Relaxed point defects in PtSnIn (F-43m)

Each is one defect in a periodic cell, named by the atoms that it adds and removes. Nearby atoms may have rearranged, and its site needn't be the most stable one. Unless it was free, the lattice is the bulk crystal's, which may come from another functional.

One interstitial H atom (HIn16Pt16Sn16), relaxed in r2SCAN with the lattice free:
49
Lattice="-6.4471 6.4471 6.4024 -6.4557 -6.4557 6.4024 6.4471 -6.4471 6.4024" pbc="T T T"
Sn -1.529 -4.761 4.831
In -1.606 -1.593 4.796
Sn -1.609 1.58 4.796
Pt -3.223 -3.223 6.385
Pt -6.464 -0.016 6.419
Pt -3.23 3.2 6.385
Sn -4.835 -4.859 7.987
In -1.63 -4.862 7.995
Sn 1.61 -4.847 7.998
In 4.837 -4.847 7.998
Sn -8.072 -1.621 8.023
In -4.838 -1.627 7.998
Sn -1.615 -1.622 7.998
In -8.072 1.59 8.028
Sn -4.838 1.599 7.998
In -1.615 1.604 7.998
Pt -3.231 -6.463 9.599
Pt 3.221 -6.459 9.591
Pt -6.43 -3.263 9.588
Pt -0.029 -3.261 9.586
Pt -3.226 -0.012 9.591
Pt -6.424 3.238 9.586
Pt -9.678 -0.016 9.724
In 1.521 -11.215 11.236
Sn -4.836 -8.068 11.214
In -1.627 -8.067 11.211
Sn 1.604 -8.05 11.199
In -4.835 -4.859 11.211
Sn -1.626 -4.858 11.214
In 1.601 -4.877 11.199
In -7.983 -1.711 11.236
Sn 1.523 -1.709 11.233
Sn -4.818 -1.628 11.199
In -1.645 -1.631 11.199
In -4.808 1.608 11.199
Sn -1.635 1.605 11.199
H -9.678 -0.016 11.327
Pt -3.231 -9.677 12.822
Pt -6.445 -6.463 12.822
Pt -3.231 -3.249 12.822
Pt -6.438 -0.008 12.787
Pt -0.015 -0.015 12.787
In -4.836 -8.069 14.43
Sn -4.836 -4.858 14.425
In -11.279 -1.617 14.397
Sn -8.074 -1.62 14.39
In -4.842 -1.623 14.4
Sn -1.616 -1.623 14.4
Pt -6.478 -3.215 15.99
